Relaxed structures: I4/mmm SnF4(001) on Pm-3m BaSnO3(100)

1 cell of SnF4(001) on 1 of BaSnO3(100), with [010] along [010]; the film is strained by +1.4% and +1.4% in the plane and −0.2% along its normal. The learned potential PET-MAD placed the film on the substrate, for up to three pairs of terminations. DFT then relaxed up to 6 Å on each side of the interface, with the rest of the substrate held and the rest of the film rigid, and the same atoms of each slab alone.

The interface (5 Ba, 20 F, 15 O and 10 Sn atoms), relaxed in r2SCAN+rVV10:
50
Lattice="4.1233 0 0 0 4.1233 0 0 0 53.76" pbc="T T F"
Sn 2.06 2.06 6.721
O 4.122 2.059 6.703
O 2.064 4.122 6.703
O 2.062 2.061 8.748
Ba 4.122 4.12 8.694
O 0.001 2.061 10.804
Sn 2.062 2.06 10.809
O 2.064 4.122 10.804
Ba 0 0 12.864
O 2.062 2.062 12.864
O 2.062 0 14.926
O 0 2.062 14.926
Sn 2.062 2.062 14.926
Ba 0 0 16.987
O 2.062 2.062 16.987
O 2.062 0 19.049
O 0 2.062 19.049
Sn 2.062 2.062 19.049
Ba 0.001 0 21.101
O 2.062 2.062 21.106
O 2.062 0.001 23.158
O 0.001 2.062 23.158
Sn 2.063 2.063 23.182
Ba 0.003 0.003 25.167
O 2.063 2.063 25.211
F 0.075 0.076 27.928
F 2.139 0.079 29.736
F 0.078 2.14 29.734
Sn 0.077 0.078 29.842
F 0.08 0.079 31.732
F 2.14 2.142 31.726
F 2.142 0.082 33.625
F 0.08 2.143 33.625
Sn 2.142 2.143 33.625
F 0.08 0.082 35.525
F 2.142 2.143 35.522
Sn 0.08 0.082 37.421
F 2.142 0.082 37.421
F 0.08 2.143 37.421
F 0.08 0.082 39.318
F 2.142 2.143 39.321
F 2.142 0.082 41.218
F 0.08 2.143 41.218
Sn 2.142 2.143 41.218
F 2.143 2.145 43.106
F 0.081 0.09 43.247
Sn 0.08 0.078 45.134
F 2.141 0.074 45.146
F 0.082 2.141 45.146
F 0.07 0.083 47.008

The strained slab of I4/mmm SnF4(001) alone (20 F and 5 Sn atoms), relaxed in r2SCAN+rVV10:
25
Lattice="4.1233 0 0 0 4.1233 0 0 0 33.6" pbc="T T F"
F 0.085 0.082 7.259
Sn 0.084 0.082 9.128
F 2.145 0.084 9.112
F 0.084 2.143 9.11
F 0.085 0.082 11.014
F 2.148 2.144 11.117
F 2.15 0.084 13.003
F 0.088 2.146 13.003
Sn 2.15 2.146 13.003
F 0.088 0.084 14.902
F 2.15 2.146 14.9
Sn 0.088 0.084 16.799
F 2.15 0.084 16.799
F 0.088 2.146 16.799
F 0.088 0.084 18.696
F 2.15 2.146 18.699
F 2.15 0.084 20.596
F 0.088 2.146 20.596
Sn 2.15 2.146 20.596
F 2.151 2.148 22.484
F 0.089 0.093 22.625
Sn 0.088 0.081 24.512
F 2.149 0.076 24.524
F 0.09 2.143 24.524
F 0.078 0.085 26.386

The interface (5 Ba, 20 F, 15 O and 10 Sn atoms), relaxed in r2SCAN+rVV10:
50
Lattice="4.1233 0 0 0 4.1233 0 0 0 53.76" pbc="T T F"
O 2.059 2.06 6.934
Ba 0.001 4.122 7.058
O 0 2.06 8.994
Sn 2.061 2.059 8.973
O 2.062 4.122 8.994
O 2.061 2.062 11.044
Ba 4.121 4.12 11.072
O 2.062 0 13.107
O 0 2.062 13.107
Sn 2.062 2.062 13.107
Ba 0 0 15.168
O 2.062 2.062 15.168
O 2.062 0 17.23
O 0 2.062 17.23
Sn 2.062 2.062 17.23
Ba 0 0 19.292
O 2.062 2.062 19.292
O 2.061 0 21.345
O 4.122 2.062 21.345
Sn 2.061 2.062 21.351
Ba 4.117 0.001 23.443
O 2.06 2.061 23.408
O 2.058 0 25.441
Sn 2.057 2.062 25.447
O 4.119 2.061 25.44
F 2.042 2.061 27.704
F 2.033 0.003 29.539
F 4.099 2.062 29.546
Sn 2.038 2.063 29.636
F 2.032 2.06 31.53
F 4.1 4.121 31.504
F 4.094 2.058 33.402
F 2.032 4.12 33.402
Sn 4.094 4.12 33.402
F 2.032 2.058 35.302
F 4.094 4.12 35.299
Sn 2.032 2.058 37.199
F 4.094 2.058 37.199
F 2.032 4.12 37.199
F 2.032 2.058 39.096
F 4.094 4.12 39.098
F 4.094 2.058 40.995
F 2.032 4.12 40.995
Sn 4.094 4.12 40.995
F 4.095 4.122 42.883
F 2.033 2.067 43.024
Sn 2.032 2.055 44.911
F 4.093 2.05 44.923
F 2.033 4.117 44.923
F 2.021 2.059 46.785
